Relaxed surfaces of HfZrAu6 (Pmm2)

Miller indices refer to the conventional cell with roughly a = 6.0 Å, b = 4.9 Å, c = 4.8 Å. A slab's termination, or an adsorbate's site, needn't be the most stable one. Unless it was free, the lattice is the bulk crystal's, which may come from another functional.

A (001) slab (18 Au, 3 Hf and 3 Zr atoms), relaxed in r2SCAN with the first 8 atoms held:
24
Lattice="4.8287 0 0 0 6.106 0 0 0 28.129" pbc="T T F"
Au 2.414 1.499 12.415
Au 2.414 4.607 12.415
Hf 0 0 13.275
Au 0 3.053 13.281
Au 2.414 0 14.836
Zr 2.414 3.053 14.857
Au 0 1.528 15.714
Au 0 4.578 15.714
Au 2.414 1.484 7.524
Au 2.414 4.622 7.524
Au 0 3.053 8.152
Hf 0 0 8.393
Zr 2.414 3.053 9.833
Au 2.414 0 10.022
Au 0 1.568 10.75
Au 0 4.538 10.75
Au 2.414 1.468 17.386
Au 2.414 4.638 17.386
Au 0 3.053 18.089
Hf 0 0 18.279
Zr 2.414 3.053 19.773
Au 2.414 0 19.951
Au 0 1.535 20.578
Au 0 4.571 20.578

A (201) slab (24 Au, 4 Hf and 4 Zr atoms), relaxed in r2SCAN with the first 16 atoms held:
32
Lattice="4.8287 0 0 0 11.5722 0 0 0 23.6578" pbc="T T F"
Hf 0 2.757 10.105
Au 0 5.667 10.096
Au 0 8.538 10.108
Au 0 11.451 10.093
Au 2.414 1.431 10.928
Au 2.414 4.279 10.925
Zr 2.414 7.199 10.94
Au 2.414 10.094 10.971
Au 0 1.492 12.69
Au 0 4.363 12.701
Au 0 7.276 12.687
Hf 0 10.154 12.698
Au 2.414 0.104 13.518
Zr 2.414 3.024 13.533
Au 2.414 8.829 13.522
Au 2.414 5.919 13.564
Au 0 1.352 7.624
Au 0 4.219 7.572
Au 0 10.013 7.552
Hf 0 7.124 7.761
Au 2.414 8.587 8.116
Au 2.414 2.806 8.209
Au 2.414 5.749 8.173
Zr 2.414 11.473 8.378
Hf 0 5.864 15.227
Au 0 0.041 15.405
Au 0 3.012 15.494
Au 0 8.738 15.463
Zr 2.414 10.233 15.912
Au 2.414 4.457 16.036
Au 2.414 1.578 16.06
Au 2.414 7.313 16.083

A (101) slab (18 Au, 3 Hf and 3 Zr atoms), relaxed in r2SCAN with the first 10 atoms held:
24
Lattice="4.8287 0 0 0 7.8385 0 0 0 25.7828" pbc="T T F"
Au 2.414 1.057 10.625
Au 0 4.41 11.329
Au 2.414 6.163 11.628
Au 0 1.697 12.268
Zr 2.414 3.422 12.556
Hf 0 6.792 13.238
Au 2.414 0.66 13.508
Au 0 4.072 14.18
Au 2.414 5.813 14.454
Au 0 1.328 15.158
Au 0 7.651 7.589
Au 2.414 1.317 7.739
Au 0 4.871 8.495
Zr 2.414 6.501 8.789
Hf 0 2.072 9.35
Au 2.414 3.681 9.443
Au 0 7.2 10.436
Au 2.414 3.013 15.371
Au 0 6.511 16.338
Zr 2.414 0.306 16.479
Hf 0 3.692 16.973
Au 2.414 5.306 17.284
Au 0 1.106 18.07
Au 2.414 2.608 18.228

A (010) slab (18 Au, 3 Hf and 3 Zr atoms), relaxed in r2SCAN with the first 8 atoms held:
24
Lattice="4.9151 0 0 0 6.106 0 0 0 27.0717" pbc="T T F"
Au 3.23 0 12.329
Au 0.809 1.499 12.329
Zr 3.251 3.053 12.329
Au 0.809 4.607 12.329
Hf 1.669 0 14.743
Au 4.108 1.528 14.743
Au 1.675 3.053 14.743
Au 4.108 4.578 14.743
Au 0.776 1.525 7.439
Au 0.776 4.581 7.439
Au 3.214 0 7.483
Zr 3.195 3.053 7.629
Hf 1.668 0 9.836
Au 4.102 1.523 9.93
Au 4.102 4.583 9.93
Au 1.665 3.053 9.954
Au 3.249 0 17.107
Au 0.817 1.515 17.141
Au 0.817 4.591 17.141
Zr 3.254 3.053 17.256
Hf 1.736 0 19.403
Au 1.711 3.053 19.617
Au 4.153 1.491 19.658
Au 4.153 4.615 19.658

A (102) slab (30 Au, 5 Hf and 5 Zr atoms), relaxed in r2SCAN with the first 16 atoms held:
40
Lattice="4.8287 0 0 0 13.1641 0 0 0 27.1687" pbc="T T F"
Zr 2.414 3.453 11.465
Au 0 1.719 11.691
Au 2.414 11.471 12.06
Au 0 9.706 12.283
Au 2.414 6.294 12.585
Au 0 4.548 12.829
Au 2.414 1.089 13.179
Hf 0 12.541 13.417
Zr 2.414 9.118 13.745
Au 0 7.383 13.97
Au 2.414 3.972 14.339
Au 0 2.207 14.563
Au 2.414 11.958 14.865
Au 0 10.213 15.109
Au 2.414 6.753 15.459
Hf 0 5.041 15.697
Au 2.414 0.178 7.615
Au 0 11.779 7.799
Au 2.414 2.944 8.674
Hf 0 1.249 8.913
Zr 2.414 10.93 9.252
Au 0 9.313 9.408
Au 2.414 5.676 9.744
Au 0 4.077 9.921
Au 2.414 0.617 10.412
Au 2.414 8.414 10.639
Au 0 12.091 10.628
Hf 0 6.884 11.077
Zr 2.414 1.613 16.1
Au 0 0.035 16.499
Au 2.414 9.567 16.548
Au 0 7.882 16.736
Au 2.414 4.429 17.228
Au 0 2.829 17.395
Au 2.414 12.31 17.758
Hf 0 10.693 17.881
Zr 2.414 7.245 18.294
Au 0 5.551 18.453
Au 2.414 9.932 19.373
Au 0 8.386 19.561
